Relaxed structures from a DFT study of one Zr atom on free-standing monolayer 1H-MoS2 with one Mo vacancy

They can include metastable forms and reference structures, such as a clean host or a free molecule. Learned potentials proposed many of the starting structures, and made any amorphous part.

A slab (Mo26S54Zr, net moment 2 μB), relaxed in r2SCAN+rVV10:
81
Lattice="14.2758 8.2421 0 -14.2758 8.2421 0 0 0 17" pbc="T T F"
S -0.004 1.968 6.926
S -7.906 4.565 6.939
S -4.751 4.578 6.941
S -1.596 4.642 6.94
S 1.598 4.632 6.943
S 4.748 4.58 6.942
S 7.902 4.563 6.939
S -9.465 7.311 6.943
S -6.329 7.316 6.937
S -3.173 7.345 6.938
S 3.171 7.346 6.937
S 6.325 7.317 6.938
S 9.453 7.304 6.939
S 12.57 7.257 6.932
S 0 7.355 6.939
S -7.936 10.066 6.942
S -4.777 10.062 6.938
S -1.589 10.08 6.942
S 1.588 10.081 6.941
S 4.774 10.064 6.939
S 7.935 10.068 6.942
S -3.225 12.777 6.938
S 3.223 12.781 6.94
S 1.702 15.497 6.926
S -3.166 1.827 6.958
S 3.172 1.832 6.951
S -0.001 12.831 6.96
Zr 0.009 0.006 8.5
Mo -4.753 2.745 8.5
Mo 4.754 2.745 8.499
Mo -1.594 2.831 8.5
Mo 1.604 2.809 8.5
Mo -9.481 5.475 8.5
Mo -6.33 5.488 8.499
Mo -3.181 5.523 8.499
Mo 0.001 5.536 8.5
Mo 3.177 5.526 8.499
Mo 6.329 5.488 8.499
Mo 9.478 5.473 8.5
Mo -11.04 8.228 8.5
Mo -7.901 8.231 8.499
Mo -4.76 8.24 8.499
Mo 4.756 8.242 8.499
Mo 7.899 8.234 8.499
Mo 11.021 8.208 8.5
Mo -1.588 8.258 8.499
Mo 1.587 8.258 8.499
Mo -6.359 10.98 8.499
Mo -3.195 10.966 8.499
Mo 0 10.996 8.5
Mo 3.192 10.968 8.5
Mo 6.357 10.981 8.499
Mo -1.661 13.683 8.5
Mo 1.658 13.687 8.5
S -3.166 1.827 10.041
S 3.172 1.832 10.049
S -0.001 12.831 10.04
S -0.004 1.968 10.074
S -7.906 4.565 10.06
S -4.751 4.578 10.058
S -1.596 4.642 10.059
S 1.598 4.632 10.056
S 4.748 4.579 10.056
S 7.902 4.563 10.06
S -9.465 7.311 10.057
S -6.328 7.316 10.061
S -3.173 7.345 10.06
S 3.171 7.346 10.061
S 6.325 7.317 10.06
S 9.453 7.304 10.06
S 12.57 7.257 10.068
S 0 7.355 10.06
S -7.936 10.066 10.056
S -4.777 10.062 10.06
S -1.589 10.08 10.057
S 1.588 10.081 10.058
S 4.774 10.064 10.06
S 7.935 10.068 10.057
S -3.226 12.777 10.061
S 3.223 12.78 10.06
S 1.703 15.497 10.074
